Relaxed point defects in NaGaSeS (Cc)

Each is one defect in a periodic cell, named by the atoms that it adds and removes. Nearby atoms may have rearranged, and its site needn't be the most stable one. Unless it was free, the lattice is the bulk crystal's, which may come from another functional.

One S vacancy (Ga12Na12S11Se12, charge +2), loosely relaxed in r2SCAN+rVV10:
47
Lattice="0 -9.5527 0 -4.7531 -4.7763 -8.9586 8.4979 0 -8.9629" pbc="T T T"
Na 3.65 -13.02 -17.558
Se 4.115 -6.17 -16.806
Na 1.508 -6.131 -15.324
Se 2.162 -12.924 -14.886
S 1.687 -8.811 -14.661
Ga -0.309 -8.441 -13.521
Ga 4.119 -3.631 -13.439
Na -0.465 -13.114 -13.14
Na 3.906 -8.335 -12.958
Se -0.014 -6.28 -12.581
S 3.836 -5.645 -12.467
S -0.505 -10.443 -12.446
Se 4.255 -11.077 -12.342
Ga -2.446 -10.728 -11.258
Ga 6.335 -10.686 -11.22
Na 6.223 -6.073 -11.249
Na -2.486 -6 -11.171
Ga 1.942 -5.906 -11.247
Na 1.733 -10.764 -10.771
S 1.622 -3.874 -10.312
S 6.137 -8.645 -10.229
Se 2.148 -8.052 -10.199
Se 6.618 -3.361 -10.195
Se -2.345 -12.837 -10.124
S -2.576 -8.73 -10.058
Ga 4.207 -8.454 -9.033
Ga -0.234 -3.643 -9.018
Na 3.928 -3.527 -8.758
Na -0.237 -8.295 -8.511
Se 0.088 -11.052 -7.969
S 4.051 -10.441 -7.978
Se 4.369 -6.268 -7.983
S -0.386 -5.642 -7.958
Ga 2.141 -10.712 -6.778
Ga -2.253 -5.874 -6.727
Na 1.879 -6.072 -6.398
Ga 5.974 -6.083 -6.331
Na -2.062 -10.77 -6.028
Se 2.414 -3.348 -5.79
S 1.917 -8.722 -5.696
S -2.503 -3.855 -5.718
Se -2.126 -8.001 -5.605
Ga -0.004 -8.415 -4.518
Na -0.105 -3.536 -4.357
S -0.265 -10.457 -3.5
Se 0.299 -6.226 -3.54
Ga 0.267 -3.152 -0.374

One Se vacancy (Ga12Na12S12Se11, charge -2), relaxed in r2SCAN+rVV10:
47
Lattice="0 -9.5527 0 -4.7531 -4.7763 -8.9586 8.4979 0 -8.9629" pbc="T T T"
Se 4.234 -6.156 -16.965
S 3.765 -10.276 -16.511
Na 1.88 -5.838 -15.151
Ga 1.893 -10.85 -14.91
S 1.276 -8.434 -14.914
Ga 3.879 -3.681 -14.254
Na 3.818 -8.427 -13.613
Ga -0.417 -8.267 -13.471
S 3.601 -5.775 -12.774
Se 4.343 -11.116 -12.665
S -0.56 -10.355 -12.426
Se -0.235 -6.095 -12.38
Na 5.924 -5.956 -11.353
Ga 6.259 -10.727 -11.303
Ga 1.925 -5.961 -11.307
Ga -2.443 -10.691 -11.2
Na 1.897 -10.882 -11.102
Na -2.671 -5.91 -10.717
S 6.032 -8.682 -10.288
S -2.819 -8.638 -10.252
Se 2.084 -8.115 -10.161
S 1.916 -3.967 -10.131
Se 6.55 -3.322 -10.125
Se -2.219 -12.75 -9.997
Ga 4.173 -8.425 -8.979
Ga -0.05 -3.656 -9.038
Ga -4.649 -8.439 -8.84
Na 8.294 -7.996 -8.763
Na -0.483 -8.368 -8.726
Na 4.303 -3.628 -8.272
S -0.375 -5.706 -8.104
Se 0.186 -11.032 -8.026
S 4.151 -10.387 -7.773
Se 4.616 -6.469 -7.744
Ga 2.159 -10.687 -6.715
Na 1.969 -6.029 -6.709
Ga -2.196 -5.884 -6.741
Na -2.301 -11.025 -6.308
Se -1.983 -8.136 -5.833
S 1.891 -8.654 -5.701
Se 2.201 -3.282 -5.616
S -2.207 -4.113 -5.4
Na 4.46 -7.997 -4.981
Ga -0.017 -8.447 -4.497
Na -0.025 -3.571 -3.732
S -0.215 -10.421 -3.403
Se 0.202 -6.37 -3.323

One Na vacancy (Ga12Na11S12Se12, charge -1), relaxed in r2SCAN+rVV10:
47
Lattice="0 -9.5527 0 -4.7531 -4.7763 -8.9586 8.4979 0 -8.9629" pbc="T T T"
S 3.603 -10.494 -17.074
Ga 1.804 -10.739 -15.716
Na 1.695 -5.915 -15.666
S 1.567 -8.645 -14.761
Se 1.961 -12.824 -14.49
Ga -0.323 -8.398 -13.508
Ga 4.09 -3.662 -13.44
Na 3.913 -8.249 -13.19
Na -0.589 -13.073 -13.036
Se 4.357 -10.999 -12.487
S -0.523 -10.392 -12.414
Se -0.079 -6.266 -12.412
S 3.968 -5.631 -12.287
Ga -2.471 -10.692 -11.256
Ga 6.365 -10.639 -11.224
Ga 1.981 -5.921 -11.222
Na 1.844 -10.825 -10.959
Na -2.712 -5.958 -10.802
Na 6.468 -6.066 -10.679
S -2.752 -8.663 -10.266
Se 2.154 -8.08 -10.165
S 1.743 -3.903 -10.189
Se 6.562 -3.254 -10.18
Se -2.304 -12.794 -10.12
S 6.194 -8.692 -10.11
Ga -4.627 -8.4 -8.96
Ga 4.242 -8.437 -9.021
Ga -0.201 -3.624 -9.042
Na -0.427 -8.281 -8.711
Na 4.091 -3.594 -8.655
Se -4.292 -6.176 -8.098
Se 0.091 -11.022 -7.997
S 4.008 -10.467 -7.996
S -0.372 -5.62 -7.952
Se 4.451 -6.323 -7.874
Ga 2.12 -10.702 -6.768
Ga -2.314 -5.903 -6.787
Na -2.567 -10.966 -6.711
Na 1.92 -6.023 -6.394
Se -2.087 -8.132 -5.826
S 1.915 -8.695 -5.728
Se 2.32 -3.286 -5.672
S -2.474 -3.948 -5.637
Ga -0.04 -8.444 -4.583
Na -0.183 -3.504 -4.07
Se 0.273 -6.264 -3.596
S -0.211 -10.4 -3.46

One Ga vacancy (Ga11Na12S12Se12, charge -3), loosely relaxed in r2SCAN+rVV10:
47
Lattice="0 -9.5527 0 -4.7531 -4.7763 -8.9586 8.4979 0 -8.9629" pbc="T T T"
Na 3.582 -12.868 -17.422
S 3.653 -10.211 -16.801
S 1.3 -8.466 -14.922
Se 2.346 -13.068 -14.799
Na 3.681 -8.374 -13.621
Ga -0.348 -8.187 -13.531
Ga 4.17 -3.909 -13.463
Se 4.42 -11.1 -12.616
S -0.598 -10.388 -12.593
Se -0.124 -6.026 -12.391
S 4.056 -5.781 -12.159
Na 1.844 -10.946 -11.288
Ga -2.419 -10.711 -11.294
Ga 6.303 -10.646 -11.236
Ga 1.975 -5.906 -11.229
Na -2.615 -5.908 -10.893
S -2.669 -8.616 -10.408
Se 2.044 -8.172 -10.341
Na 6.252 -6.002 -10.167
Se -2.259 -12.777 -10.06
S 6.056 -8.732 -10.085
S 1.885 -3.911 -10.061
Se 6.615 -3.193 -10.104
Ga -4.467 -8.427 -8.992
Ga 4.03 -8.424 -8.991
Ga -0.12 -3.636 -9.018
Na -0.39 -8.326 -8.739
Se -4.107 -6.154 -8.161
Na 4.33 -3.734 -8.215
S 3.822 -10.515 -8.036
S -0.265 -5.666 -7.971
Se -0.051 -11.055 -7.906
Se 4.483 -6.551 -7.72
Na 6.414 -1.214 -6.928
Ga -2.181 -5.915 -6.769
Ga 1.992 -10.688 -6.733
Na -2.638 -10.958 -6.431
Na 2.025 -5.909 -6.414
S 1.801 -8.621 -5.766
Se -2.066 -8.123 -5.798
S -2.279 -4.04 -5.533
Se 2.152 -3.169 -5.482
Na 4.461 -8.061 -5.089
Ga -0.068 -8.404 -4.503
Na -0.171 -3.541 -3.747
S -0.217 -10.366 -3.394
Se 0.16 -6.328 -3.331

One interstitial Na atom (Ga12Na13S12Se12, charge +1), relaxed in r2SCAN+rVV10:
49
Lattice="0 -9.5527 0 -4.7531 -4.7763 -8.9586 8.4979 0 -8.9629" pbc="T T T"
S 3.878 -10.283 -16.726
Ga 1.819 -10.61 -15.828
S 1.413 -8.534 -14.898
Se 1.982 -12.788 -14.793
Na 1.578 -5.915 -14.345
Ga 4.005 -3.626 -13.537
Na 3.816 -8.465 -13.354
Na -0.58 -13.213 -13.161
S -0.661 -10.502 -12.731
S 3.73 -5.729 -12.606
Se 4.136 -11.127 -12.31
Se -0.163 -6.377 -12.191
Ga 6.292 -10.774 -11.39
Ga -2.42 -10.783 -11.293
Ga 1.996 -5.98 -11.131
Na 1.514 -10.854 -10.984
Na 5.954 -6.076 -10.958
Se -2.055 -12.949 -10.282
S -2.6 -8.737 -10.342
S 6.185 -8.818 -10.195
Se 2.215 -8.171 -10.171
S 1.853 -3.945 -10.175
Se 6.637 -3.342 -10.191
Ga -4.452 -8.437 -9.074
Ga 4.264 -8.468 -8.981
Ga -0.058 -3.682 -8.966
Na -4.604 -12.798 -8.934
Na -0.38 -8.106 -8.694
Na 4.008 -3.4 -8.489
Se -3.968 -6.15 -8.352
Na 6.59 -1.246 -8.275
Se 0.176 -10.948 -8.174
Se 4.623 -6.203 -8.211
S -0.147 -5.535 -7.681
S 4.118 -10.27 -7.595
Ga -2.197 -5.825 -6.76
Ga 2.031 -10.616 -6.713
Na -2.141 -10.795 -6.366
Na 2.311 -6.008 -6.365
S 1.81 -8.607 -5.682
Se -2.152 -7.986 -5.743
S -2.537 -3.858 -5.688
Se 2.222 -3.209 -5.651
Ga 4.325 -3.601 -4.565
Ga -0.125 -8.374 -4.535
Na -0.217 -3.757 -4.118
S -0.433 -10.529 -3.792
Se 0.113 -6.432 -3.17
Na 1.875 -1.275 -2.246

One interstitial Ga atom (Ga13Na12S12Se12, charge +3), relaxed in r2SCAN+rVV10:
49
Lattice="0 -9.5527 0 -4.7531 -4.7763 -8.9586 8.4979 0 -8.9629" pbc="T T T"
Na 4.071 -13.136 -17.183
S 3.676 -10.466 -16.917
Se 3.843 -6.492 -16.547
Ga 1.763 -10.662 -15.712
S 1.38 -8.599 -14.837
Se 1.919 -12.756 -14.567
Na 1.714 -5.948 -14.386
Na 3.815 -8.28 -13.477
Ga 4.021 -3.593 -13.47
Ga -0.397 -8.436 -13.433
Na -0.544 -13.138 -12.925
Se 4.254 -10.942 -12.531
S 3.908 -5.64 -12.465
S -0.636 -10.428 -12.412
Se -0.087 -6.393 -12.181
Ga 6.367 -10.673 -11.605
Na 1.732 -10.898 -11.063
Ga 2.077 -5.969 -11.128
Na 6.211 -6.107 -10.739
S -2.892 -8.57 -10.359
Se 2.392 -8.212 -10.272
S 1.811 -3.948 -10.163
Se -2.267 -12.799 -10.137
Se 6.416 -3.153 -10.101
S 6.428 -8.95 -9.997
Na -0.361 -8.172 -9.248
Ga -0.149 -3.611 -9.053
Ga -4.652 -8.501 -8.993
Ga 4.333 -8.413 -8.948
Ga 6.435 -1.249 -8.594
Na 3.88 -3.458 -8.334
Se 0.289 -10.916 -8.226
Se 4.612 -6.21 -8.17
S -0.41 -5.629 -8.008
S 4.427 -10.258 -7.559
Na -2.251 -10.729 -6.787
Ga 2.041 -10.726 -6.651
Na 2.052 -6.103 -6.711
Ga -2.15 -5.824 -6.634
S -2.619 -3.783 -5.852
Se -2.102 -8.034 -5.801
S 2.018 -8.683 -5.712
Se 2.321 -3.329 -5.736
Ga 0.006 -8.377 -4.662
Na -0.173 -3.641 -4.426
S -0.244 -10.494 -3.786
Se 0.12 -6.313 -3.466
Ga 2.178 -5.895 -2.301
Na 2.001 -1.138 -2.175
